Relaxed structures from a DFT study of these cases:
- the reaction InCl3(PEt3)* + PEt3(g) → InCl3(PEt3)2* at a top In atom (originally bonded to 5 O) on bare bixbyite In2O3(111)
- the reaction InCl3(PEt3)2* + 3 H* (on O) → In vacancy holding 3 H + InCl3(PEt3)2(g) at a top In atom (originally bonded to 5 O) on bare bixbyite In2O3(111)
- the reaction In* + 3 HCl(g) + 2 PEt3(g) → In vacancy holding 3 H + InCl3(PEt3)2(g) at a top In atom (originally bonded to 5 O) on bare bixbyite In2O3(111)
- the etch reaction 1/2 In2O3(s) + 3 HCl(g) + 2 PEt3(g) → InCl3(PEt3)2(g) + 1.5 H2O(g) of bulk In2O3 (Ia-3)
- a top In atom (originally bonded to 5 O) carrying 3 Cl and 1 PEt3 (the surface has 3 H on its O atoms) on bare bixbyite In2O3(111)
- a top In atom (originally bonded to 5 O) carrying 3 Cl and 2 PEt3 (the surface has 3 H on its O atoms) on bare bixbyite In2O3(111)

They can include metastable forms and reference structures, such as a clean host or a free molecule. Learned potentials proposed many of the starting structures, and made any amorphous part.

A slab (C12Cl3H33In48O72P2), relaxed in r2SCAN+rVV10 with the first 40 atoms held:
170
Lattice="14.3236 0 0 -7.1618 12.4046 0 0 0 27.5" pbc="T T F"
O -0.072 6.263 6
O 1.769 9.211 6
O -1.705 9.331 6
O 3.417 6.011 6.369
O -3.668 6.436 6.37
O 0.243 12.359 6.369
O 10.505 0.03 6.508
O 8.788 2.981 6.468
O 1.933 3.287 6.508
O 5.347 3.3 6.468
O 7.343 6.12 6.468
O 9.039 9.083 6.508
In -0.003 8.268 6.784
In 6.966 1.944 6.857
In 9.152 5.06 6.857
In 5.36 5.396 6.857
In -1.804 5.543 6.966
In 3.259 8.071 6.965
In -1.463 11.191 6.966
In 10.611 2.016 7.104
In 3.6 2.203 7.105
In 1.517 5.307 7.093
In 7.267 8.181 7.105
In -3.327 8.433 7.094
In 1.802 11.065 7.093
In 0.326 2.225 7.333
In -5.4 11.005 7.333
In 5.066 11.575 7.333
O 1.904 0.682 7.372
O 12.775 1.308 7.37
O 6.798 10.41 7.373
O 5.116 0.781 7.595
O 11.085 4.04 7.595
O 5.277 7.579 7.595
O -0.346 4.232 7.854
O 3.665 9.989 7.854
O -3.326 10.585 7.854
O 1.596 7.308 8.069
O -1.633 7.364 8.07
O 0.03 10.133 8.069
O 7.281 2.166 8.939
O 5.459 5.077 8.952
O 8.799 5.133 8.961
O 10.529 1.816 9.231
O 3.452 2.37 9.226
O 7.486 8.197 9.232
O 1.946 4.858 9.365
O -3.905 8.299 9.382
O 1.984 11.642 9.351
O 0.298 1.981 9.469
O -5.597 11.16 9.48
O 5.279 11.68 9.474
In 10.516 3.991 9.742
In 5.36 1.33 9.795
In 12.582 1.361 9.799
In 5.569 7.106 9.772
In 6.848 10.204 9.79
In 2.045 0.856 9.854
In 0.029 4.127 9.977
In 7.139 4.107 9.99
In -3.578 10.345 9.972
In 3.572 10.327 9.965
In 1.742 6.896 10.121
In -2.033 7.427 10.121
In 0.303 10.459 10.095
In 8.727 1.138 10.172
In 3.843 4.242 10.246
In 8.971 6.966 10.159
O -0.337 6.232 10.513
O 1.862 9.021 10.467
O -1.563 9.525 10.502
O -1.949 3.399 10.561
O 5.183 9.032 10.578
O -3.267 12.389 10.618
O 6.84 0.045 10.737
O 10.842 5.884 10.717
O 3.787 6.466 10.756
O 5.57 3.097 10.95
O 8.888 3.221 11.021
O 7.121 6.077 10.985
O 7.134 10.506 11.844
O 1.628 1.015 11.94
O 12.772 0.979 11.878
O 0.264 3.941 12.125
O -3.849 10.089 12.099
O 3.506 10.669 12.095
O 3.174 4.207 12.232
O 9.104 0.691 12.287
O 9.206 7.489 12.344
O 1.471 7.03 12.442
O -1.904 7.58 12.633
In 2.09 9.1 12.603
In -1.772 9.663 12.627
In -0.306 5.997 12.679
O 0.356 10.25 12.669
In -1.595 2.998 12.759
In 10.735 6.096 12.838
In 5.332 9.542 12.837
In -3.866 12.257 12.82
In -0.04 12.401 12.848
In 3.466 6.168 12.914
In 8.617 9.464 12.944
In 11.092 0.167 12.96
In 7.394 6.354 13.049
In 7.174 12.347 13.045
In 1.862 2.88 13.109
In 9.072 2.877 13.092
H 5.444 4.578 13.127
O -1.908 11.624 13.393
O -1.967 4.971 13.462
O 8.987 4.973 13.506
O 5.486 5.482 13.486
O 3.774 8.198 13.45
O 10.963 2.211 13.633
O 6.929 8.319 13.616
O 7.305 1.903 13.808
O -5.488 11.316 13.947
O 5.432 11.433 13.917
O -0.014 1.963 14.033
O 3.251 1.605 14.084
H 6.912 1.912 14.697
Cl 1.801 5.015 14.844
H -3.672 9.941 14.884
H 0.021 1.95 15.008
H 6.375 3.714 15.463
H -1.495 8.839 15.478
H -1.365 10.606 15.665
H 4.524 5.236 15.944
H 8.156 8.906 15.878
C -3.367 9.809 15.927
C -1.85 9.708 16.045
In 3.417 1.329 16.083
H 7.055 5.212 16.081
H -6.456 11.337 16.201
C 6.447 4.344 16.347
H -3.842 8.892 16.287
Cl 5.924 0.823 16.407
C 5.066 4.807 16.79
P -4.164 11.209 16.818
C 7.997 9.301 16.883
Cl 1.045 1.657 16.974
C -5.944 10.774 16.979
H 6.974 3.787 17.123
H 6.927 9.201 17.076
H -1.532 9.558 17.078
H 1.706 4.212 17.444
H 2.85 6.426 17.444
P 3.984 3.515 17.509
H 5.148 5.594 17.545
H 8.529 8.667 17.595
H -6.257 11.206 17.933
C 2.508 4.404 18.153
C 2.652 5.906 18.382
H -2.421 11.366 18.435
C -3.483 11.117 18.52
H 5.743 2.37 18.642
H -3.279 8.955 18.724
H 1.715 6.298 18.78
C 4.868 2.915 19.001
H 2.229 3.882 19.073
H 3.444 6.158 19.088
H -3.95 11.945 19.063
C -3.694 9.805 19.268
H -4.754 9.61 19.437
H 4.208 2.167 19.451
H 5.91 4.733 19.597
C 5.249 3.978 20.026
H -3.205 9.84 20.244
H 4.372 4.484 20.429
H 5.779 3.518 20.863

A slab (C12Cl3H33In48O72P2), relaxed in r2SCAN+rVV10 with the first 40 atoms held:
170
Lattice="14.3236 0 0 -7.1618 12.4046 0 0 0 27.5" pbc="T T F"
O -0.072 6.263 6
O 1.769 9.211 6
O -1.705 9.331 6
O 3.417 6.011 6.369
O -3.668 6.436 6.37
O 0.243 12.359 6.369
O 10.505 0.03 6.508
O 8.788 2.981 6.468
O 1.933 3.287 6.508
O 5.347 3.3 6.468
O 7.343 6.12 6.468
O 9.039 9.083 6.508
In -0.003 8.268 6.784
In 6.966 1.944 6.857
In 9.152 5.06 6.857
In 5.36 5.396 6.857
In -1.804 5.543 6.966
In 3.259 8.071 6.965
In -1.463 11.191 6.966
In 10.611 2.016 7.104
In 3.6 2.203 7.105
In 1.517 5.307 7.093
In 7.267 8.181 7.105
In -3.327 8.433 7.094
In 1.802 11.065 7.093
In 0.326 2.225 7.333
In -5.4 11.005 7.333
In 5.066 11.575 7.333
O 1.904 0.682 7.372
O 12.775 1.308 7.37
O 6.798 10.41 7.373
O 5.116 0.781 7.595
O 11.085 4.04 7.595
O 5.277 7.579 7.595
O -0.346 4.232 7.854
O 3.665 9.989 7.854
O -3.326 10.585 7.854
O 1.596 7.308 8.069
O -1.633 7.364 8.07
O 0.03 10.133 8.069
O 7.269 2.167 8.944
O 5.456 5.073 8.954
O 8.797 5.136 8.958
O 10.523 1.813 9.227
O 3.449 2.373 9.231
O 7.491 8.203 9.229
O 1.982 11.641 9.349
O 1.945 4.858 9.375
O -3.895 8.305 9.384
O 0.297 1.978 9.467
O -5.594 11.164 9.482
O 5.275 11.676 9.472
In 10.51 3.993 9.738
In 5.354 1.334 9.799
In 12.58 1.358 9.795
In 5.58 7.107 9.764
In 6.849 10.208 9.793
In 2.044 0.859 9.866
In 0.019 4.129 9.972
In 7.134 4.111 9.992
In 3.57 10.323 9.964
In -3.575 10.353 9.977
In 1.732 6.896 10.123
In -2.023 7.426 10.126
In 0.301 10.461 10.088
In 8.724 1.139 10.168
In 8.978 6.971 10.156
In 3.834 4.243 10.263
O -1.96 3.396 10.548
O -0.331 6.232 10.534
O 1.85 9.023 10.473
O -1.556 9.527 10.51
O 5.183 9.029 10.578
O -3.265 12.397 10.636
O 6.831 0.039 10.738
O 10.847 5.888 10.71
O 3.792 6.47 10.738
O 5.558 3.105 10.961
O 8.883 3.222 11.013
O 7.128 6.082 10.979
O 7.133 10.512 11.844
O 12.767 0.972 11.869
O 1.638 1.028 11.953
O 0.251 3.918 12.096
O -3.835 10.1 12.101
O 3.497 10.662 12.091
O 9.1 0.684 12.274
O 3.162 4.239 12.279
O 9.218 7.501 12.336
O 1.496 7.027 12.448
In 2.085 9.102 12.608
In -1.778 9.664 12.633
In -1.613 2.994 12.743
In -0.277 5.972 12.72
O -1.883 7.578 12.651
O 0.347 10.248 12.723
In 10.748 6.108 12.833
In 5.339 9.549 12.837
In -0.038 12.401 12.842
In 11.084 0.165 12.948
In 3.512 6.206 12.877
In 8.622 9.47 12.949
In -3.873 12.272 12.854
In 7.412 6.364 13.045
In 1.832 2.889 13.111
In 9.07 2.889 13.084
H 5.46 4.578 13.099
In 7.17 12.342 13.069
O -1.908 11.634 13.449
O -1.975 4.962 13.453
O 8.998 4.982 13.493
O 5.506 5.484 13.451
O 3.779 8.209 13.465
O 10.952 2.207 13.627
O 6.934 8.322 13.607
O 7.344 1.881 13.809
O -5.486 11.317 13.933
O 5.414 11.433 13.911
O -0.053 1.957 14.022
O 3.207 1.639 14.14
H 6.766 2.138 14.552
Cl 1.407 4.957 14.837
H -3.698 9.914 14.757
H -0.043 1.868 14.99
H -4.451 8.48 15.48
C -3.696 9.259 15.63
H -1.339 10.896 15.565
H 4.602 4.842 15.685
H -2.725 8.762 15.7
In 3.343 1.489 16.155
H 4.882 6.426 16.397
Cl 5.805 2.125 16.456
C 4.726 5.37 16.63
C -1.288 11.071 16.644
Cl 0.984 0.781 16.723
H -5.066 10.439 16.804
H -0.682 11.973 16.763
H 0.25 9.587 16.926
C -4.04 10.07 16.876
H 2.638 5.673 17.018
H 5.63 4.978 17.095
P -2.985 11.555 17.121
H 0.613 3.776 17.403
H -1.343 9.019 17.413
C -0.685 9.89 17.4
C 3.498 5.217 17.512
H -3.964 9.449 17.775
P 2.929 3.513 17.918
C 1.164 3.829 18.344
H -0.454 10.148 18.434
H 3.624 5.722 18.478
H 1.131 4.873 18.675
C -2.917 11.758 18.944
H 5.727 2.708 19.006
H 4.856 0.244 19.126
H 0.556 1.88 19.081
H 2.275 0.269 19.151
C 0.533 2.922 19.394
H 5.482 4.393 19.435
H -2.372 10.905 19.358
H -0.513 3.199 19.528
H -4.862 10.958 19.498
C 3.678 3.191 19.573
C -4.289 11.88 19.602
C 5.188 3.371 19.68
H 3.381 2.186 19.881
H 3.171 3.885 20.253
H 1.024 3.014 20.364
H 5.511 3.171 20.704
H -4.18 12.086 20.668

A slab (C12Cl3H33In48O72P2), relaxed in r2SCAN+rVV10 with the first 40 atoms held:
170
Lattice="14.3236 0 0 -7.1618 12.4046 0 0 0 27.5" pbc="T T F"
O -0.072 6.263 6
O 1.769 9.211 6
O -1.705 9.331 6
O 3.417 6.011 6.369
O -3.668 6.436 6.37
O 0.243 12.359 6.369
O 10.505 0.03 6.508
O 8.788 2.981 6.468
O 1.933 3.287 6.508
O 5.347 3.3 6.468
O 7.343 6.12 6.468
O 9.039 9.083 6.508
In -0.003 8.268 6.784
In 6.966 1.944 6.857
In 9.152 5.06 6.857
In 5.36 5.396 6.857
In -1.804 5.543 6.966
In 3.259 8.071 6.965
In -1.463 11.191 6.966
In 10.611 2.016 7.104
In 3.6 2.203 7.105
In 1.517 5.307 7.093
In 7.267 8.181 7.105
In -3.327 8.433 7.094
In 1.802 11.065 7.093
In 0.326 2.225 7.333
In -5.4 11.005 7.333
In 5.066 11.575 7.333
O 1.904 0.682 7.372
O 12.775 1.308 7.37
O 6.798 10.41 7.373
O 5.116 0.781 7.595
O 11.085 4.04 7.595
O 5.277 7.579 7.595
O -0.346 4.232 7.854
O 3.665 9.989 7.854
O -3.326 10.585 7.854
O 1.596 7.308 8.069
O -1.633 7.364 8.07
O 0.03 10.133 8.069
O 8.808 5.179 8.948
O 7.217 2.205 8.953
O 5.454 5.017 8.987
O 10.53 1.816 9.22
O 3.523 2.395 9.249
O 7.481 8.197 9.232
O 1.919 4.871 9.344
O 1.981 11.647 9.326
O -3.912 8.312 9.373
O 0.315 1.99 9.471
O -5.602 11.17 9.476
O 5.279 11.687 9.47
In 5.357 1.258 9.745
In 10.524 4.003 9.738
In 12.584 1.363 9.806
In 5.575 7.115 9.78
In 6.845 10.214 9.804
In 2.048 0.861 9.878
In 0.007 4.138 9.975
In 7.193 4.143 9.971
In 3.568 10.336 9.965
In -3.594 10.356 9.982
In 1.725 6.914 10.126
In -2.045 7.445 10.122
In 0.303 10.461 10.099
In 8.731 1.143 10.163
In 3.786 4.294 10.217
In 8.971 6.991 10.179
O -1.952 3.404 10.549
O -0.343 6.245 10.499
O 1.854 9.025 10.464
O -1.579 9.543 10.487
O 3.885 0 10.627
O 5.183 9.036 10.566
O 6.827 0.037 10.675
O 10.844 5.894 10.713
O 3.784 6.476 10.742
O 8.895 3.235 10.964
O 7.1 6.071 11
O 5.627 3.044 11.052
O 7.12 10.538 11.85
O 12.77 1.001 11.881
O 1.629 1.013 11.955
H 5.874 2.847 11.989
O 0.235 3.958 12.118
O -3.862 10.12 12.104
O 3.512 10.656 12.081
O 9.127 0.63 12.226
O 3.169 4.211 12.183
O 9.201 7.514 12.331
O 1.47 7.023 12.447
O -1.916 7.601 12.603
In 2.07 9.119 12.602
In -1.79 9.693 12.611
O 0.332 10.291 12.638
In -0.328 6.022 12.659
In 7.082 0.104 12.804
In -1.645 3.016 12.768
In 10.716 6.098 12.839
In 5.318 9.557 12.847
In 11.07 0.187 12.935
In 3.493 6.162 12.923
In -3.896 12.291 12.922
In 8.609 9.488 12.957
In 1.826 2.892 13.06
In 8.929 2.865 13.075
In 7.392 6.37 13.082
In 7.148 12.357 13.087
O 7.047 2.084 13.344
O 3.751 8.206 13.433
O -1.933 11.641 13.412
O -1.967 4.998 13.472
O 8.978 4.994 13.471
O 10.88 2.252 13.573
O 5.481 5.622 13.616
O 6.925 8.349 13.591
O 5.388 11.457 13.915
O -0.059 1.984 14.032
O -5.512 11.326 13.965
O 3.173 1.699 14.141
H 5.486 4.777 14.102
Cl 1.881 4.954 14.828
H 0.019 1.904 15.001
H -1.186 11.93 15.299
H -2.315 9.693 15.672
H -4.27 11.31 15.801
Cl 5.603 3.404 15.979
In 3.415 2.203 16.119
H -3.813 8.935 16.22
H 6.657 0.799 16.289
C -0.951 12.205 16.335
H 4.426 5.901 16.431
H 0.941 11.185 16.435
C -3.044 9.665 16.486
C -3.69 11.03 16.69
Cl 1.153 1.211 16.824
H -0.142 3.833 16.868
H -0.406 10.181 16.959
C -0.006 11.194 16.979
P 4.563 0.042 17.08
H 1.38 5.737 17.272
C 4.211 6.305 17.42
H 3.312 6.917 17.353
H -2.535 9.296 17.378
H -4.429 11.005 17.496
H 5.038 6.961 17.696
C -0.081 4.267 17.864
H -0.909 4.968 17.982
H 0.225 11.44 18.016
P 2.758 3.965 18.064
C 1.241 4.997 18.06
H 5 4.624 18.518
C 4.067 5.188 18.452
H -0.216 3.453 18.578
C 4.832 0.031 18.889
H 5.549 2.09 18.898
H 6.827 0.901 18.985
H 1.259 5.534 19.015
H -1.979 11.444 19.193
H 3.851 0.177 19.349
C 5.814 1.119 19.323
H 1.954 2.123 19.34
H 3.853 5.604 19.443
C 2.6 2.965 19.602
H 3.594 2.553 19.792
H 5.837 1.212 20.41
H 1.046 4.007 20.713
C 2.08 3.684 20.842
H 2.679 4.561 21.093
H 2.107 3.013 21.702

A slab (C12Cl3H33In48O72P2), relaxed in r2SCAN+rVV10 with the first 40 atoms held:
170
Lattice="14.3236 0 0 -7.1618 12.4046 0 0 0 27.5" pbc="T T F"
O -0.072 6.263 6
O 1.769 9.211 6
O -1.705 9.331 6
O 3.417 6.011 6.369
O -3.668 6.436 6.37
O 0.243 12.359 6.369
O 10.505 0.03 6.508
O 8.788 2.981 6.468
O 1.933 3.287 6.508
O 5.347 3.3 6.468
O 7.343 6.12 6.468
O 9.039 9.083 6.508
In -0.003 8.268 6.784
In 6.966 1.944 6.857
In 9.152 5.06 6.857
In 5.36 5.396 6.857
In -1.804 5.543 6.966
In 3.259 8.071 6.965
In -1.463 11.191 6.966
In 10.611 2.016 7.104
In 3.6 2.203 7.105
In 1.517 5.307 7.093
In 7.267 8.181 7.105
In -3.327 8.433 7.094
In 1.802 11.065 7.093
In 0.326 2.225 7.333
In -5.4 11.005 7.333
In 5.066 11.575 7.333
O 1.904 0.682 7.372
O 12.775 1.308 7.37
O 6.798 10.41 7.373
O 5.116 0.781 7.595
O 11.085 4.04 7.595
O 5.277 7.579 7.595
O -0.346 4.232 7.854
O 3.665 9.989 7.854
O -3.326 10.585 7.854
O 1.596 7.308 8.069
O -1.633 7.364 8.07
O 0.03 10.133 8.069
O 7.243 2.201 8.94
O 8.779 5.153 8.946
O 5.442 5.054 8.969
O 10.528 1.812 9.224
O 3.48 2.379 9.248
O 7.475 8.206 9.237
O 1.96 4.84 9.406
O -3.929 8.291 9.355
O 1.979 11.639 9.359
O 0.301 1.989 9.465
O -5.586 11.14 9.476
O 5.282 11.674 9.48
In 10.524 3.99 9.733
In 2.05 0.833 9.79
In 5.366 1.336 9.783
In 12.579 1.361 9.829
In 5.588 7.118 9.758
In 6.854 10.215 9.846
In -0.002 4.142 9.967
In 7.135 4.132 9.98
In -3.568 10.321 9.962
In 3.567 10.321 9.989
In 1.747 6.89 10.116
In -2.065 7.425 10.109
In 0.302 10.456 10.11
In 8.723 1.148 10.152
In 8.958 6.971 10.165
In 3.83 4.239 10.313
O -0.32 6.263 10.454
O 1.897 8.977 10.484
O -1.591 9.533 10.472
O -1.946 3.4 10.582
O 5.185 9.028 10.609
O -3.239 12.373 10.604
O 6.827 0.104 10.731
O 10.803 5.865 10.701
O 3.819 6.436 10.743
O 5.568 3.099 11.047
O 8.881 3.242 10.962
O 7.099 6.082 11.009
O 1.619 0.942 11.84
O 12.714 0.972 11.89
O 7.149 10.528 11.9
O 0.276 4.052 12.099
O -3.798 10.098 12.109
O 3.472 10.671 12.129
O 9.127 0.745 12.278
O 9.203 7.528 12.342
O 0.337 10.343 12.344
O 3.172 4.239 12.429
O -1.983 7.524 12.399
H 6.457 2.576 12.5
O 1.516 6.955 12.486
In -0.364 6.07 12.605
In -1.736 9.574 12.63
In 2.018 9.105 12.651
In -3.871 12.181 12.725
In 7.19 0.035 12.835
In 10.715 6.081 12.828
In 3.577 6.266 12.844
In 1.751 2.774 12.934
In -1.535 2.982 12.859
In 5.334 9.592 12.866
In 11.062 0.186 13
In 9.045 2.901 13.027
In 8.654 9.501 13.05
In 14.304 0.015 13.112
In 7.418 6.42 13.069
H 4.244 2.237 13.227
O 6.977 2.19 13.258
H 5.482 4.639 13.314
O -1.954 5 13.482
O 8.967 4.988 13.491
O 3.758 8.243 13.479
O 10.926 2.259 13.648
O 5.51 5.566 13.599
O -1.824 11.526 13.641
O 3.563 1.695 13.654
O 6.935 8.365 13.66
O -5.463 11.412 13.931
O 0.08 2.009 13.961
O 5.401 11.46 13.963
Cl -0.055 8.633 14.703
H 5.44 1.995 15.112
Cl 0.804 12.189 15.335
H 2.538 0.355 15.369
Cl -3.364 9.294 15.396
In -1.476 10.948 15.686
H 2.196 9.763 15.973
H 4.387 2.935 16.141
C 5.181 2.182 16.154
C 2.66 0.607 16.422
H 6.804 3.557 16.382
H -1.844 7.242 16.457
H 2.275 1.623 16.555
P 4.445 0.631 16.797
H 7.207 1.93 16.9
C 6.415 2.679 16.9
H -6.311 11.96 16.855
C 2.396 9.598 17.029
H 1.081 7.905 17.143
H 3.309 9.006 17.103
H -4.875 10.986 17.102
C -5.288 11.988 17.234
H -0.59 6.527 17.472
C -1.557 7.029 17.484
H 2.583 10.568 17.486
C 1.247 8.837 17.684
P -0.403 9.642 17.777
H 6.204 2.966 17.931
H -2.285 6.332 17.902
H 7.657 0.032 18.312
C -1.527 8.297 18.333
H -5.322 12.223 18.3
H -2.526 8.743 18.374
C 4.496 0.811 18.624
H 4.059 2.945 18.686
H 1.484 8.576 18.723
H 5.543 0.879 18.923
H 2.645 1.92 18.913
C 3.707 2.016 19.135
H -3.065 12.293 19.051
H 1.683 11.518 19.221
C 0.645 11.85 19.22
C -0.313 10.665 19.299
H -1.235 8.063 19.364
H -1.333 11 19.504
H 7.672 0.105 20.079
H -0.035 9.997 20.121
H 3.817 2.105 20.217

A slab (C12Cl3H33In48O72P2), relaxed in r2SCAN+rVV10 with the first 40 atoms held:
170
Lattice="14.3236 0 0 -7.1618 12.4046 0 0 0 27.5" pbc="T T F"
O -0.072 6.263 6
O 1.769 9.211 6
O -1.705 9.331 6
O 3.417 6.011 6.369
O -3.668 6.436 6.37
O 0.243 12.359 6.369
O 10.505 0.03 6.508
O 8.788 2.981 6.468
O 1.933 3.287 6.508
O 5.347 3.3 6.468
O 7.343 6.12 6.468
O 9.039 9.083 6.508
In -0.003 8.268 6.784
In 6.966 1.944 6.857
In 9.152 5.06 6.857
In 5.36 5.396 6.857
In -1.804 5.543 6.966
In 3.259 8.071 6.965
In -1.463 11.191 6.966
In 10.611 2.016 7.104
In 3.6 2.203 7.105
In 1.517 5.307 7.093
In 7.267 8.181 7.105
In -3.327 8.433 7.094
In 1.802 11.065 7.093
In 0.326 2.225 7.333
In -5.4 11.005 7.333
In 5.066 11.575 7.333
O 1.904 0.682 7.372
O 12.775 1.308 7.37
O 6.798 10.41 7.373
O 5.116 0.781 7.595
O 11.085 4.04 7.595
O 5.277 7.579 7.595
O -0.346 4.232 7.854
O 3.665 9.989 7.854
O -3.326 10.585 7.854
O 1.596 7.308 8.069
O -1.633 7.364 8.07
O 0.03 10.133 8.069
O 7.243 2.2 8.941
O 8.777 5.153 8.945
O 5.441 5.055 8.969
O 10.527 1.812 9.224
O 3.481 2.379 9.248
O 7.475 8.206 9.237
O 1.961 4.841 9.405
O -3.929 8.291 9.355
O 1.978 11.638 9.359
O 0.301 1.989 9.464
O -5.586 11.14 9.477
O 5.283 11.674 9.48
In 10.523 3.99 9.733
In 2.051 0.833 9.792
In 5.365 1.335 9.784
In 12.578 1.362 9.829
In 5.587 7.118 9.758
In 6.855 10.215 9.847
In -0.001 4.142 9.967
In 7.135 4.132 9.979
In -3.568 10.32 9.963
In 3.568 10.323 9.988
In 1.747 6.891 10.115
In -2.065 7.425 10.109
In 0.301 10.456 10.111
In 8.722 1.147 10.155
In 8.957 6.971 10.165
In 3.829 4.239 10.315
O -0.318 6.263 10.453
O 1.898 8.977 10.483
O -1.59 9.533 10.475
O -1.945 3.4 10.579
O 5.185 9.028 10.608
O -3.239 12.372 10.604
O 6.826 0.102 10.733
O 10.801 5.864 10.699
O 3.817 6.437 10.744
O 5.568 3.1 11.047
O 8.88 3.241 10.962
O 7.098 6.082 11.009
O 1.62 0.942 11.841
O 12.714 0.973 11.89
O 7.15 10.528 11.9
O 0.276 4.052 12.098
O -3.797 10.096 12.11
O 3.474 10.673 12.126
O 9.124 0.745 12.279
O 9.203 7.528 12.341
O 0.339 10.341 12.348
O 3.171 4.241 12.428
O -1.986 7.521 12.395
H 6.455 2.576 12.497
O 1.512 6.961 12.496
In -0.366 6.069 12.604
In 2.022 9.108 12.646
In -1.736 9.572 12.634
In -3.87 12.179 12.728
In 7.188 0.033 12.84
In 10.713 6.079 12.826
In 3.575 6.267 12.845
In 1.752 2.773 12.935
In -1.534 2.981 12.86
In 5.336 9.593 12.867
In 11.062 0.187 13
In 9.043 2.9 13.026
In 14.304 0.015 13.111
In 7.417 6.42 13.069
In 8.655 9.5 13.054
H 4.248 2.236 13.228
O 6.975 2.19 13.257
H 5.481 4.64 13.318
O -1.955 4.997 13.478
O 8.967 4.987 13.489
O 3.759 8.245 13.478
O 10.926 2.259 13.644
O 5.509 5.568 13.599
O -1.829 11.526 13.642
O 3.563 1.696 13.652
O 6.935 8.365 13.661
O -5.465 11.413 13.93
O 0.08 2.01 13.961
O 5.401 11.461 13.962
Cl -0.105 8.643 14.712
H 5.433 2.011 15.12
Cl 0.795 12.185 15.337
H 2.519 0.374 15.365
Cl -3.395 9.306 15.411
In -1.496 10.952 15.692
H 2.15 9.764 16.008
H 4.375 2.949 16.148
C 5.167 2.194 16.161
C 2.64 0.626 16.418
H 6.799 3.557 16.403
H 2.26 1.644 16.55
H -1.855 7.273 16.535
P 4.425 0.641 16.793
H -6.335 11.984 16.847
H 7.183 1.924 16.925
C 6.398 2.681 16.917
H 0.988 7.897 17.135
H 3.247 8.917 17.088
C 2.358 9.548 17.053
H -4.902 11.008 17.104
C -5.314 12.011 17.23
H 2.592 10.49 17.546
H -0.689 6.544 17.643
C -1.634 7.084 17.583
C 1.187 8.811 17.696
P -0.431 9.674 17.806
H 6.18 2.969 17.947
H -2.413 6.432 17.98
H 7.627 0.084 18.292
H -5.352 12.252 18.295
C -1.596 8.378 18.392
H -2.585 8.847 18.393
C 4.475 0.809 18.621
H 4.054 2.945 18.71
H 1.419 8.519 18.728
H 5.522 0.873 18.922
H 2.629 1.929 18.903
H -3.089 12.288 19.041
C 3.689 2.012 19.14
H 1.695 11.588 19.16
C 0.654 11.907 19.196
C -0.29 10.714 19.313
H -1.334 8.173 19.436
H -1.305 11.042 19.552
H 7.705 0.165 20.057
H 0.022 10.052 20.129
H 3.785 2.085 20.224
